Relaxed structures: amorphous SiO2/HfO2 with an oxide layer of 50% Sr and 50% Th

Each slab has the added oxide between SiO2 below and HfO2 above. Learned potentials melted, quenched and relaxed it. DFT then relaxed only its middle, for up to 12 steps.

A slab (Hf24O108Si24Sr4Th4), relaxed in r2SCAN:
164
Lattice="10.5 0 0 0 10.5 0 0 0 29" pbc="T T F"
O 5.556 5.339 5.056
O 2.915 6.08 5.083
O 3.831 10.454 5.095
O 4.749 7.971 5.176
O 6.627 9.704 5.199
O 1.243 9.675 5.33
O 7.293 3.114 5.608
Si 4.431 6.442 5.561
O 9.223 9.119 5.598
Si 5.069 9.499 5.635
O 1.045 4.351 5.717
O 0.517 7.113 5.715
Si 2.395 0.167 5.893
O 1.891 1.73 5.948
O 9.864 2.401 6.019
Si 1.555 5.878 5.972
Si 6.113 4.17 6.054
Si 0.204 8.68 6.106
Si 7.862 9.688 6.276
Si 0.844 2.901 6.453
O 4.822 3.277 6.527
Si 8.362 2.306 6.585
O 8.015 0.734 6.764
O 4.457 6.346 7.175
O 5.171 9.845 7.234
O 6.718 4.893 7.393
O 2.683 10.059 7.38
O 7.599 8.615 7.491
O 1.917 5.953 7.553
O 0.293 8.938 7.713
Si 4.509 2.993 8.106
O 8.348 3.036 8.056
O 0.941 3.118 8.066
Si 3.371 5.82 8.238
Si 4.021 10.445 8.216
O 3.85 1.557 8.305
Si 7.117 3.914 8.637
O 3.652 4.265 8.656
O 5.896 2.895 8.937
Si 8.046 8.539 9.058
Si 0.35 8.692 9.286
O 3.725 6.776 9.517
O 9.486 7.849 9.469
O 8.194 10.113 9.492
O 3.892 9.6 9.597
Si 0.503 2.902 9.661
O 9.691 1.884 9.932
O 7.315 4.847 9.911
O 7.061 7.55 9.871
O 1.658 8.039 9.939
O 0.288 10.097 10.089
O 10.436 4.381 10.167
Si 3.267 8.174 10.181
Si 9.363 0.374 10.357
O 1.718 2.405 10.52
Si 7.281 6.204 10.798
O 8.736 6.077 11.546
Si 9.979 4.965 11.589
O 3.535 8.336 11.76
O 8.955 0.035 11.872
Sr 2.487 0.823 11.909
O 6.183 6.342 11.94
O 0.489 5.766 12.534
O 9.377 3.795 12.554
O 6.05 10.161 12.837
Sr 1.71 7.625 13.201
O 7.787 1.953 13.275
Th 5.384 7.908 13.304
O 9.749 8.321 13.255
Si 9.533 9.931 13.276
O 0.465 0.127 13.517
Si 6.91 0.661 13.747
O 3.35 1.787 13.891
Si 8.612 3.206 13.86
O 3.83 6.434 14.211
Th 9.175 6.322 14.252
O 8.194 10.195 14.314
O 7.593 4.341 14.429
O 7.199 7.282 14.627
O 5.939 1.367 14.882
O 9.761 3.04 15.048
Si 4.416 2.019 15.066
O 1.131 6.261 15.25
O 5.177 8.996 15.343
Sr 1.245 1.322 15.441
O 4.614 3.619 15.492
Hf 3.159 5.393 15.756
O 1.945 9.287 15.761
O 9.551 7.859 16.017
O 1.907 3.837 16.104
O 3.766 1.102 16.304
Th 7.384 8.699 16.415
O 8.841 5.248 16.473
Hf 3.751 9.633 16.627
Hf 0.039 4.178 16.723
Th 6.718 4.419 16.713
Hf 0.93 7.739 16.662
O 3.182 7.272 16.853
O 8.679 10.477 17.008
O 4.221 5.094 17.64
O 6.388 6.537 17.6
O 5.726 2.524 17.93
O 0.032 2.629 17.929
O 0.659 5.909 17.852
O 5.514 9.061 17.9
O 0.485 9.049 18.231
Hf 4.517 7.134 18.421
Hf 3.936 3.266 18.633
O 3.169 9.402 18.564
O 2.658 1.763 18.841
O 7.679 3.969 18.821
Hf 9.308 10.205 18.767
O 8.045 8.66 18.96
O 2.393 4.151 19.623
O 7.799 0.705 19.67
Hf 1.046 2.46 19.665
Hf 6.715 2.455 19.689
Sr 8.032 6.199 19.735
O 2.736 7.152 19.663
Hf 1.235 5.767 19.782
Hf 1.718 8.974 19.799
Hf 6.309 9.568 19.75
O 0.276 0.524 20.125
O 5.306 0.697 20.236
O 5.133 3.75 20.18
O 5.442 7.717 20.178
O 10.42 4.218 20.266
O 0.156 7.53 20.285
O 1.317 2.355 21.871
O 6.567 2.355 21.869
O 1.318 5.855 21.873
O 6.568 5.857 21.871
O 1.321 9.35 21.875
O 6.569 9.353 21.871
O 4.04 2.363 22.065
O 9.29 2.354 22.063
O 4.039 5.866 22.067
O 9.291 5.858 22.067
O 4.04 9.36 22.066
O 9.292 9.354 22.066
Hf 5.156 0.611 22.352
Hf 10.406 0.605 22.354
Hf 5.155 4.114 22.353
Hf 10.405 4.106 22.353
Hf 5.158 7.612 22.355
Hf 10.409 7.606 22.358
Hf 2.57 2.361 23.455
Hf 7.818 2.354 23.453
Hf 2.57 5.862 23.459
Hf 7.821 5.856 23.456
Hf 2.573 9.359 23.46
Hf 7.821 9.354 23.456
O 1.275 0.611 23.828
O 6.523 0.609 23.827
O 1.274 4.112 23.829
O 6.524 4.11 23.827
O 1.279 7.606 23.834
O 6.528 7.607 23.829
O 3.716 0.613 23.877
O 8.966 0.605 23.878
O 3.716 4.113 23.879
O 8.965 4.103 23.877
O 3.722 7.613 23.886
O 8.97 7.607 23.884

A slab (Hf24O108Si24Sr4Th4), relaxed in r2SCAN:
164
Lattice="10.5 0 0 0 10.5 0 0 0 29" pbc="T T F"
O 7.792 6.409 5.079
O 9.318 0.576 5.192
O 6.5 4.325 5.232
O 5.131 6.697 5.187
O 0.735 9.336 5.216
O 4.4 3.028 5.269
O 9.634 3.344 5.363
O 7.236 1.981 5.517
O 1.735 3.892 5.454
O 2.828 7.731 5.476
O 10.344 5.91 5.57
Si 6.416 5.857 5.653
Si 5.953 2.95 5.834
O 9.013 8.357 5.832
Si 8.843 1.992 5.853
Si 9.833 9.723 5.929
Si 0.259 4.372 5.973
Si 9.035 6.769 6.034
Si 2.049 9.017 6.074
Si 3.193 3.701 6.182
O 2.794 10.474 6.181
Si 3.943 6.858 6.289
O 3.531 5.275 6.663
O 3.059 2.506 7.304
O 6.294 5.914 7.283
O 9.304 1.963 7.421
O 5.747 2.725 7.423
Si 2.815 0.906 7.534
O 4.352 7.884 7.526
O 9.842 10.011 7.529
O 0.318 4.396 7.6
O 8.743 6.346 7.607
O 1.593 8.544 7.556
O 1.346 0.961 8.225
Si 10.226 0.905 8.256
O 3.918 0.04 8.419
Si 7.461 5.685 8.385
O 7.516 4.09 8.702
Si 4.217 8.942 8.781
Si 6.35 3.006 8.89
O 1.711 6.1 8.954
Si 1.593 7.752 8.987
Si 0.608 4.877 9.108
O 5.552 9.068 9.623
O 7.01 1.763 9.735
O 7.049 6.561 9.658
O 2.96 8.317 9.682
O 9.966 1.167 9.818
O 0.227 8.045 9.832
O 5.28 3.688 9.903
O 0.884 3.505 9.957
O 9.939 5.572 10.015
Si 10.484 2.407 10.781
Si 10.142 6.92 10.922
Si 7.741 2.013 11.227
O 9.008 3.013 11.215
Si 7.069 6.72 11.268
Si 5.558 3.975 11.489
O 8.636 7.18 11.56
Th 5.887 9.994 11.607
O 6.436 5.3 11.783
O 7.935 0.58 11.909
O 6.217 7.845 12.022
O 0.732 1.822 12.056
O 6.495 2.747 12.063
O 4.05 3.962 12.075
O 3.747 9.912 12.11
O 0.611 7.015 12.179
Sr 2.914 7.568 12.931
Si 3.138 3.913 13.425
O 1.542 4.031 13.414
Sr 9.959 8.955 13.486
O 5.662 0.477 13.784
Hf 3.616 0.209 13.921
Hf 0.76 2.119 14.051
O 3.493 2.449 14.117
O 1.513 0.324 14.193
O 3.646 5.308 14.151
O 9.389 1.856 14.409
O 1.213 8.004 14.73
O 3.696 8.975 14.736
O 6.242 4.563 14.792
Th 7.201 1.867 15.036
Sr 0.343 5.831 15.141
O 8.797 7.406 15.07
Si 4.903 5.418 15.219
O 5.585 6.875 15.256
Hf 7.504 6.061 15.719
O 8.826 4.508 15.775
O 2.023 2.979 15.945
Si 3.551 2.266 16.024
O 5.173 2.547 15.991
O 3.459 0.642 16.079
O 7.551 10.461 16.082
Th 1.978 9.115 16.5
Sr 5.455 9.065 16.473
O 4.258 4.941 16.628
O 0.165 10.382 17.164
O 7.219 7.47 17.316
Th 8.924 8.988 17.327
O 7.302 2.485 17.433
O 0.275 7.624 17.357
O 3.567 7.845 17.418
O 0.262 4.991 17.507
O 7.119 5.009 17.553
O 0.048 2.495 17.729
O 3.605 2.611 17.756
Hf 5.519 3.761 17.817
Hf 8.979 3.915 17.83
Hf 1.742 3.659 17.94
O 5.482 0.193 18.622
O 2.159 0.056 18.77
O 8.845 0.091 19.018
Hf 0.272 0.97 18.975
O 2.223 5.307 18.968
Hf 0.286 6.511 19.035
Hf 7.221 1.262 19.116
O 5.247 5.314 19.113
Hf 7.082 6.471 19.112
Hf 3.7 6.761 19.072
Hf 3.781 1.085 19.162
O 8.951 5.363 19.215
O 5.496 2.597 19.538
O 8.94 7.834 19.453
O 1.853 2.477 19.58
O 8.758 2.647 19.568
O 1.892 7.756 19.612
O 5.493 7.797 19.573
O 0.176 1.391 21.199
O 3.673 1.392 21.199
O 7.174 1.393 21.2
O 0.176 6.643 21.191
O 3.676 6.644 21.191
O 7.177 6.644 21.192
O 0.176 3.918 21.389
O 3.673 3.918 21.386
O 7.175 3.92 21.388
O 0.175 9.17 21.388
O 3.681 9.171 21.388
O 7.179 9.172 21.385
Hf 1.924 2.801 21.681
Hf 5.423 2.804 21.678
Hf 8.924 2.803 21.68
Hf 1.928 8.055 21.671
Hf 5.429 8.055 21.672
Hf 8.926 8.055 21.674
Hf 0.176 0.138 22.782
Hf 3.678 0.138 22.782
Hf 7.178 0.139 22.782
Hf 0.177 5.391 22.776
Hf 3.675 5.391 22.774
Hf 7.176 5.391 22.776
O 1.924 6.684 23.144
O 5.426 6.686 23.146
O 8.928 6.684 23.148
O 1.923 1.431 23.157
O 5.421 1.436 23.154
O 8.928 1.434 23.154
O 1.926 4.241 23.206
O 5.423 4.245 23.2
O 8.925 4.243 23.203
O 1.929 9.489 23.201
O 5.431 9.492 23.203
O 8.924 9.49 23.206

A slab (Hf24O108Si24Sr4Th4), relaxed in r2SCAN:
164
Lattice="10.5 0 0 0 10.5 0 0 0 30" pbc="T T F"
O 3.676 7.601 5.492
O 3.082 10.198 5.625
O 5.307 5.463 5.707
O 2.122 2.226 5.788
O 2.661 4.949 5.782
O 0.123 4.007 5.983
O 5.762 9.239 5.998
Si 3.829 6.07 6.089
O 0.396 0.261 6.216
O 7.866 4.524 6.241
O 7.292 7.121 6.232
Si 4.127 9.036 6.171
O 8.884 2.026 6.341
Si 1.704 3.715 6.345
O 8.358 9.813 6.295
Si 1.979 0.696 6.364
Si 6.698 5.622 6.588
Si 9.169 3.607 6.666
Si 7.172 8.71 6.664
Si 9.377 0.523 6.794
O 3.804 6.419 7.672
O 4.008 9.13 7.787
O 1.901 3.538 7.948
O 2.336 0.606 7.959
O 6.119 5.39 8.139
O 9.402 3.874 8.251
O 7.287 8.563 8.298
O 9.405 0.626 8.421
O 8.967 6.445 8.535
Si 3.455 10.267 8.783
Si 4.685 5.792 8.863
Si 9.754 5.168 9.156
O 0.86 5.498 9.208
Si 8.414 7.812 9.209
O 4.608 0.813 9.305
Si 2.058 4.361 9.308
O 3.644 4.69 9.483
O 9.687 8.807 9.478
Si 9.701 10.428 9.816
O 4.808 7.017 9.896
O 3.122 9.267 10.049
O 1.567 3.3 10.434
O 0.654 0.15 10.523
O 9.154 5.047 10.665
O 7.934 7.394 10.681
Si 3.641 7.812 10.766
O 8.543 0.326 10.872
Si 4.901 1.267 10.904
O 2.392 6.909 11.091
O 3.97 2.573 11.152
O 6.304 1.879 11.483
Sr 0.298 7.668 11.497
Si 8.193 6.04 11.581
Si 2.494 2.88 11.678
O 6.737 5.503 11.924
O 4.657 0.098 11.992
Si 1.016 0.357 12.132
O 4.437 8.09 12.145
O 2.126 1.488 12.425
Si 8.832 0.239 12.497
O 2.304 4.105 12.709
O 10.202 1.061 12.774
O 9.086 9.2 12.843
O 1.392 9.45 12.779
O 9.007 6.462 12.893
Si 6.538 1.984 13.117
Si 4.835 9.365 13.075
O 4.747 4.867 13.276
O 7.775 0.978 13.45
Si 6.337 4.912 13.369
O 7.094 3.47 13.465
O 6.287 9.094 13.719
Si 3.241 4.729 13.866
O 5.5 1.66 14.295
O 3.775 9.56 14.307
O 2.698 6.117 14.515
Th 8.111 8.043 14.518
O 6.858 5.749 14.665
Th 1.893 8.319 14.82
O 3.22 3.809 15.179
O 10.212 7.722 15.234
Sr 3.25 1.313 15.254
O 1.671 9.983 16.205
O 7.97 9.698 16.265
Th 6.788 1.204 16.427
Sr 9.985 5.666 16.515
Hf 3.218 5.357 16.637
O 4.867 6.524 16.588
Hf 6.505 5.376 16.73
O 4.937 0.556 16.765
O 8.078 3.976 17
O 7.612 7.091 17.019
O 2.303 7.346 16.976
O 4.938 3.973 17.073
O 1.409 4.406 17.077
Sr 4.827 8.752 17.576
Hf 8.313 8.796 18.099
O 10.019 7.58 18.334
Th 1.295 9.067 18.266
O 6.622 2.307 18.555
O 6.78 10.025 18.598
O 9.753 10.226 18.559
O 9.959 5.016 18.849
O 3.213 5.108 18.754
O 3.195 10.025 18.773
Hf 1.305 3.833 18.938
O 6.535 5.006 18.866
O 2.839 2.511 19.122
O 10.284 2.504 19.081
Hf 4.794 3.596 19.099
Hf 8.328 3.659 19.084
O 4.798 7.339 19.833
O 8.065 7.506 19.905
Hf 9.955 6.505 20.138
O 1.415 7.445 20.113
Hf 6.579 0.823 20.202
Hf 3.275 0.8 20.252
Hf 9.85 0.868 20.255
Hf 3.094 6.352 20.338
O 4.933 2.101 20.401
Hf 6.482 6.365 20.358
O 8.216 2.17 20.454
O 1.269 0.077 20.609
O 1.382 4.905 20.71
O 8.29 5.022 20.742
O 4.794 4.903 20.779
O 4.901 10.162 20.809
O 8.297 10.17 20.803
O 3.066 0.887 22.39
O 6.566 0.89 22.384
O 10.057 0.889 22.387
O 3.068 6.139 22.394
O 6.57 6.141 22.396
O 10.059 6.14 22.398
O 3.071 3.61 22.583
O 6.567 3.613 22.588
O 10.066 3.613 22.586
O 3.069 8.86 22.586
O 6.572 8.859 22.589
O 10.068 8.859 22.586
Hf 1.319 4.726 22.875
Hf 4.819 4.726 22.877
Hf 8.317 4.73 22.88
Hf 1.318 9.975 22.871
Hf 4.821 9.974 22.87
Hf 8.319 9.976 22.87
Hf 3.068 2.137 23.973
Hf 6.567 2.135 23.973
Hf 10.065 2.139 23.972
Hf 3.07 7.389 23.978
Hf 6.571 7.388 23.983
Hf 10.068 7.39 23.982
O 1.311 0.842 24.343
O 4.82 0.84 24.343
O 8.313 0.842 24.344
O 1.32 6.092 24.35
O 1.319 3.283 24.395
O 4.816 3.282 24.402
O 8.316 3.284 24.402
O 4.819 6.092 24.352
O 8.316 6.093 24.36
O 1.319 8.535 24.4
O 4.819 8.534 24.4
O 8.321 8.537 24.404

A slab (Hf24O108Si24Sr4Th4), relaxed in r2SCAN:
164
Lattice="10.5 0 0 0 10.5 0 0 0 29" pbc="T T F"
O 2.317 4.683 5.123
O 4.77 3.497 5.316
O 10.159 4.002 5.285
O 4.715 6.122 5.393
O 7.372 3.883 5.675
Si 3.841 4.795 5.715
O 1.594 2.268 5.896
Si 1.159 3.825 5.911
O 6.919 7.622 5.927
O 6.469 1.469 6.148
Si 6.066 3.047 6.199
Si 8.874 3.632 6.237
O 2.811 0.039 6.269
O 8.157 9.908 6.269
Si 5.41 7.195 6.403
O 8.982 2.022 6.53
O 4.389 8.449 6.471
O 9.612 7.793 6.683
Si 7.846 0.887 6.826
Si 8.081 8.376 6.811
Si 2.26 1.358 7.045
Si 3.17 9.232 7.162
O 3.602 4.779 7.314
O 1.856 8.238 7.329
O 1.033 4.197 7.498
O 8.996 4.578 7.559
O 5.712 3.369 7.771
Si 0.318 7.854 7.804
O 3.384 2.216 7.857
O 5.585 6.609 7.918
O 1.217 0.791 8.148
Si 4.162 3.597 8.256
O 7.768 0.681 8.411
Si 10.361 4.846 8.412
O 7.567 8.204 8.37
O 3.718 9.927 8.538
O 0.245 6.421 8.578
O 10.392 9.069 8.78
Si 6.4 7.381 9.077
Si 0.606 10.417 9.359
O 5.58 0.8 9.746
Si 7.135 1.254 9.783
O 4.042 3.947 9.788
O 10.057 4.135 9.847
O 5.533 8.513 9.842
Si 4.713 9.916 9.827
O 7.619 2.811 9.968
O 7.084 6.298 10.001
O 9.975 0.722 10.159
O 1.669 10.058 10.488
Si 8.831 3.58 10.793
O 7.667 0.566 11.187
O 4.053 9.893 11.312
Si 4.183 4.266 11.378
Si 9.234 0.886 11.589
O 8.225 4.797 11.643
O 5.483 5.163 11.634
Si 6.938 5.811 11.558
O 2.832 5.162 11.713
O 2.325 7.905 11.684
Si 2.501 9.544 11.784
O 9.431 2.482 11.859
O 4.27 2.92 12.223
O 7.138 7.066 12.488
Si 2.502 6.529 12.574
Sr 9.385 7.768 12.563
O 9.668 10.352 12.742
O 0.961 6.315 13.128
O 2.196 10.272 13.149
Sr 2.131 2.697 13.422
O 3.64 6.748 13.642
Sr 5.442 8.473 13.592
Th 5.987 2.043 13.844
O 6.794 3.802 14.099
O 8.016 8.986 14.306
O 8.164 1.175 14.406
Si 8.965 10.298 14.352
O 0.125 4.113 14.486
Si 0.309 5.713 14.546
O 9.407 6.512 14.624
O 4.015 1.536 14.81
O 3.182 4.051 15.239
O 10.221 10.013 15.34
O 5.924 7.172 15.419
O 3.705 8.773 15.504
O 1.356 1.976 15.613
Th 2.465 0.014 15.719
O 1.366 5.899 15.745
Hf 7.811 7.054 15.847
Sr 8.406 3.275 16.013
Th 3.776 6.508 16.029
O 6.149 2.05 16.287
Hf 1.273 3.809 16.359
Hf 4.284 2.958 16.6
O 5.097 4.843 16.86
O 7.732 5.51 16.947
O 0.917 7.932 17.329
O 8.512 8.153 17.336
Hf 10.145 9.423 17.36
O 3.811 1.028 17.511
O 10.268 3.952 17.573
O 2.688 3.764 17.761
O 1.348 0.047 17.89
O 8.604 0.409 17.88
O 3.304 7.183 18.265
Th 6.294 0.932 18.401
O 7.775 3.439 18.436
Hf 6.368 4.915 18.474
O 6.295 7.172 18.62
O 5.117 3.038 18.715
Hf 1.258 7.306 19.177
O 4.719 9.704 19.222
Hf 2.903 0.246 19.252
O 10.035 6.218 19.288
Hf 9.37 4.115 19.398
Hf 8.318 7.5 19.384
O 10.031 8.992 19.393
Hf 3.429 3.975 19.627
Hf 4.642 7.592 19.639
Hf 9.285 0.579 19.778
O 10.152 2.29 19.818
O 4.83 5.462 19.801
O 2.592 2.069 20.029
O 2.093 5.523 20.023
O 7.706 5.535 20.015
O 2.212 8.95 20.047
O 7.475 1.567 20.077
O 7.488 9.17 20.087
O 3.519 0.311 21.676
O 8.771 0.304 21.684
O 3.517 3.812 21.68
O 8.768 3.81 21.684
O 3.513 7.32 21.678
O 8.765 7.309 21.683
O 0.994 0.312 21.871
O 6.245 0.31 21.877
O 0.992 3.813 21.872
O 6.245 3.811 21.878
O 0.989 7.313 21.872
O 6.24 7.311 21.875
Hf 2.11 2.062 22.161
Hf 7.36 2.06 22.17
Hf 2.106 5.564 22.163
Hf 7.357 5.563 22.168
Hf 2.109 9.062 22.16
Hf 7.358 9.061 22.168
Hf 4.772 0.309 23.262
Hf 10.027 0.308 23.264
Hf 4.773 3.81 23.265
Hf 10.024 3.81 23.265
Hf 4.769 7.312 23.263
Hf 10.022 7.311 23.264
O 3.481 2.063 23.633
O 8.733 2.062 23.639
O 3.477 5.566 23.634
O 8.731 5.563 23.638
O 3.48 9.067 23.634
O 8.731 9.06 23.64
O 0.673 2.059 23.685
O 5.921 2.06 23.69
O 0.671 5.561 23.687
O 5.918 5.561 23.691
O 0.673 9.061 23.687
O 5.92 9.059 23.69

A slab (Hf24O108Si24Sr4Th4), relaxed in r2SCAN:
164
Lattice="10.5 0 0 0 10.5 0 0 0 29" pbc="T T F"
O 1.498 8.148 5.022
O 9.318 9.075 5.124
O 4.139 8.991 5.152
O 3.448 6.298 5.442
O 6.758 9.815 5.392
Si 2.994 7.885 5.625
Si 0.307 8.926 5.814
O 0.81 10.486 5.917
Si 5.265 9.789 6.078
Si 8.231 9.89 6.05
O 5.073 0.924 6.253
O 8.931 0.849 6.442
O 4.364 3.748 6.483
O 0.397 2.699 6.695
Si 3.603 5.219 6.703
Si 0.012 1.104 6.805
Si 4.455 2.186 7.09
O 2.082 4.79 7.134
O 2.825 8.132 7.233
O 10.45 8.149 7.232
O 2.952 1.601 7.288
O 5.263 8.869 7.456
O 8.076 9.159 7.483
Si 1.056 3.74 7.803
O 4.382 6.175 7.811
O 8.307 6.559 7.903
Si 4.171 7.804 8.091
Si 9.045 8.014 8.061
O 0.596 0.721 8.303
O 5.297 2.321 8.489
Si 2.056 1.378 8.621
O 6.665 4.502 8.604
O 10.365 4.466 8.61
O 1.796 2.933 9.014
Si 7.519 5.775 9.118
Si 5.964 3.337 9.559
O 9.182 8.405 9.634
O 4.229 8.097 9.675
O 2.69 0.592 9.889
O 6.465 6.749 9.871
Si 10.081 4.667 10.17
O 8.654 5.406 10.234
O 4.688 4.084 10.321
O 6.644 9.23 10.449
Si 5.607 7.932 10.551
O 6.786 2.551 10.651
O 9.986 3.223 10.916
Si 8.228 8.881 10.852
O 0.793 5.433 10.98
Si 2.237 0.503 11.457
O 8.701 10.336 11.488
O 0.81 10.179 11.62
Si 4.569 4.018 11.92
O 8.223 7.813 12.017
Sr 6.078 0.784 12.09
O 5.16 7.776 12.079
O 1.892 1.899 12.158
O 3.138 4.757 12.307
Si 9.984 0.087 12.443
Si 1.575 5.212 12.395
O 3.368 10.262 12.354
Si 9.893 3.19 12.508
O 5.925 4.736 12.557
O 4.47 2.598 12.667
O 9.807 1.64 13.039
O 8.601 4.029 12.981
O 0.679 4.01 13.207
O 1.587 6.492 13.349
Th 3.261 8.174 13.538
Si 7.1 4.22 13.576
O 9.922 9.738 13.809
Th 7.034 7.494 13.895
O 6.432 9.648 14.141
Th 2.79 2.091 14.204
O 6.771 2.735 14.159
O 4.645 7.038 14.572
O 7.114 5.317 14.728
O 9.371 7.264 14.694
Si 10.119 8.628 15.016
O 4.744 1.469 15.257
O 3.61 9.588 15.29
O 1.392 0.777 15.396
O 1.199 8.445 15.42
Si 6.088 2.297 15.567
Sr 0.3 5.468 15.576
Sr 9.485 1.338 15.674
O 2.135 3.458 15.96
O 6.714 7.865 16.203
O 7.111 1.304 16.292
O 9.374 9.378 16.256
Th 5.816 9.801 16.282
O 9.288 3.657 16.366
Sr 5.377 5.903 16.476
O 5.673 3.474 16.607
Hf 2.161 9.943 16.624
O 2.715 1.157 17.835
O 3.352 5.139 17.794
Hf 2.212 3.301 17.903
O 3.856 9.228 17.895
O 7.535 9.851 18.087
O 0.62 4.61 18.18
O 7.392 4.842 18.192
O 10.443 7.133 18.18
Hf 9.354 8.82 18.217
O 0.685 9.78 18.181
O 10.488 2.028 18.334
Hf 9.269 3.663 18.255
Hf 6.075 3.214 18.557
O 5.588 1.258 18.79
O 7.842 2.33 19.149
O 4.04 3.163 19.078
O 5.299 6.903 19.365
O 8.247 7.696 19.509
Hf 7.263 0.403 19.648
Hf 0.643 0.671 19.635
Hf 0.632 6.022 19.647
Hf 3.961 8.445 19.646
Hf 3.693 1.137 19.663
Hf 3.857 5.32 19.663
O 2.514 7.067 19.724
Hf 7.319 6.087 19.765
O 2.012 2.062 20.102
O 9.238 4.986 20.115
O 9.282 10.197 20.073
O 5.776 4.515 20.224
O 2.454 9.939 20.214
O 2.083 4.636 20.278
O 5.525 9.777 20.278
O 0.443 0.678 21.866
O 3.928 0.67 21.86
O 7.448 0.672 21.865
O 0.445 5.927 21.86
O 3.945 5.923 21.863
O 7.426 5.926 21.865
O 3.938 3.394 22.047
O 0.439 3.404 22.063
O 7.433 3.4 22.053
O 3.942 8.646 22.055
O 0.443 8.65 22.052
O 7.445 8.65 22.062
Hf 2.191 4.517 22.344
Hf 5.683 4.519 22.348
Hf 9.186 4.515 22.346
Hf 2.192 9.768 22.346
Hf 5.691 9.761 22.344
Hf 9.195 9.769 22.352
Hf 0.44 1.931 23.449
Hf 3.935 1.93 23.441
Hf 7.436 1.933 23.443
Hf 0.443 7.183 23.443
Hf 3.941 7.18 23.447
Hf 7.44 7.179 23.449
O 2.187 0.639 23.821
O 5.686 0.639 23.808
O 9.193 0.641 23.823
O 2.193 5.89 23.815
O 5.686 5.888 23.826
O 9.188 5.89 23.812
O 2.193 3.082 23.872
O 5.683 3.08 23.872
O 9.182 3.08 23.871
O 2.191 8.332 23.873
O 5.69 8.329 23.874
O 9.195 8.33 23.875

A slab (Hf24O108Si24Sr4Th4), relaxed in r2SCAN:
164
Lattice="10.5 0 0 0 10.5 0 0 0 29" pbc="T T F"
O 9.98 6.447 5.082
O 8.835 9.25 5.103
O 1.002 4.284 5.428
O 8.344 1.584 5.509
Si 9.176 7.733 5.72
O 3.7 4.014 5.846
O 8.813 4.104 5.823
O 4.013 0.08 5.884
O 2.123 1.965 5.949
Si 10.143 5.045 5.922
O 7.734 7.048 5.913
O 5.351 8.254 5.876
Si 8.335 0.041 6.032
O 6.27 3.27 6.094
Si 7.845 2.907 6.345
Si 2.203 3.553 6.254
O 1.362 9.98 6.308
O 6.756 10.362 6.371
Si 2.582 0.539 6.536
O 5.545 5.747 6.464
Si 5.262 9.753 6.5
Si 6.294 7.138 6.593
Si 5.084 4.227 6.662
O 10.095 8.07 7.017
O 9.394 0.018 7.287
Si 0.196 9.522 7.373
O 10.331 5.324 7.525
O 1.98 3.914 7.842
O 7.871 2.614 7.96
O 2.798 0.661 8.135
O 6.611 7.559 8.141
O 4.989 9.603 8.087
O 4.756 4.007 8.231
Si 0.583 4.335 8.571
O 10.26 2.956 8.744
O 0.914 9.46 8.821
Si 6.031 8.84 9.07
Si 8.816 2.446 9.278
Si 2.197 10.291 9.42
O 7.141 9.898 9.521
Sr 8.995 6.651 9.706
Si 4.64 4.071 9.847
O 9.083 0.989 9.86
O 0.771 5.147 9.944
O 2.786 9.006 10.22
O 3.381 5.009 10.322
O 9.324 8.757 10.302
O 4.429 2.565 10.407
O 8.263 3.446 10.391
O 5.997 4.77 10.373
O 5.318 8.281 10.372
Si 8.504 10.084 10.447
O 2.279 0.982 10.522
Si 1.992 5.351 11.069
Si 3.642 1.455 11.305
Si 7.278 4.385 11.347
O 1.755 6.887 11.493
O 4.631 0.173 11.56
O 8.177 5.663 11.682
Si 2.319 8.419 11.701
Si 4.984 9.07 11.778
O 8.222 10.433 12.026
O 1.729 4.402 12.331
O 6.709 3.491 12.543
O 3.76 8.272 12.453
O 1.366 9.379 12.516
O 3.139 2.155 12.665
O 6.288 8.819 12.656
Si 7.617 9.504 13.258
Si 1.974 3.124 13.371
O 0.632 2.256 13.533
Sr 9.594 6.228 13.993
O 8.599 8.462 13.973
Th 8.039 2.342 14.057
O 7.23 0.15 14.328
Th 1.538 0.072 14.515
Sr 5.13 4.413 14.579
O 2.682 3.595 14.747
O 8.076 4.476 14.689
O 3.651 0.124 14.931
O 6.046 2.245 15.016
O 3.981 6.574 15.271
O 1.107 5.628 15.403
O 1.251 8.608 15.424
O 5.989 8.809 15.599
O 9.834 0.313 15.659
Hf 5.462 0.445 15.716
O 8.883 2.653 16.142
Hf 2.286 7.081 16.095
O 1.106 2.005 16.308
O 8.922 6.513 16.439
Th 8.438 8.908 16.382
O 6.249 5.457 16.527
Si 10.048 1.628 16.613
Hf 1.629 4.032 16.616
Hf 5.366 7.289 16.634
Hf 8.096 4.686 16.777
O 7.095 0.248 17.058
O 4.592 1.166 17.468
O 10.377 4.118 17.602
O 3.686 8.005 17.575
O 2.239 5.785 17.698
O 6.912 7.869 17.844
O 6.744 2.99 18.023
O 10.077 8.907 17.992
O 9.899 1.436 18.209
O 2.789 3.394 18.244
Hf 6.605 1.079 18.795
Sr 10.143 6.547 18.819
Hf 3.397 1.648 18.957
O 8.269 4.896 18.959
O 2.326 10.358 19.111
O 5.238 10.018 19.398
Hf 10.157 3.277 19.511
O 4.831 4.95 19.532
Hf 3.499 8.747 19.476
O 7.99 10.232 19.54
Hf 2.833 5.318 19.598
Th 10.371 10.226 19.65
Hf 6.567 4.051 19.67
Hf 6.804 8.551 19.701
O 1.976 7.359 19.94
O 5.078 2.166 20.024
O 1.002 4.735 19.958
O 1.159 1.967 20.084
O 8.33 2.382 20.135
O 4.997 7.541 20.15
O 8.432 7.547 20.206
O 3.175 3.528 21.736
O 6.68 3.532 21.738
O 10.177 3.529 21.733
O 3.191 8.782 21.744
O 6.686 8.783 21.748
O 10.182 8.778 21.745
O 3.182 1.006 21.933
O 6.682 1.009 21.94
O 10.182 1.005 21.927
O 3.182 6.258 21.931
O 6.681 6.259 21.938
O 10.182 6.258 21.931
Hf 1.431 2.123 22.218
Hf 4.931 2.124 22.224
Hf 8.433 2.124 22.221
Hf 1.432 7.374 22.226
Hf 4.933 7.375 22.23
Hf 8.433 7.377 22.231
Hf 3.178 4.788 23.317
Hf 6.68 4.789 23.322
Hf 10.18 4.787 23.316
Hf 3.183 10.04 23.325
Hf 6.683 10.041 23.329
Hf 10.184 10.042 23.323
O 1.43 0.691 23.749
O 1.429 3.498 23.686
O 4.929 3.498 23.691
O 8.431 3.5 23.69
O 1.431 5.938 23.747
O 1.435 8.749 23.695
O 4.934 8.751 23.7
O 8.434 8.751 23.703
O 4.93 0.691 23.753
O 8.437 0.692 23.75
O 4.928 5.938 23.753
O 8.433 5.939 23.751
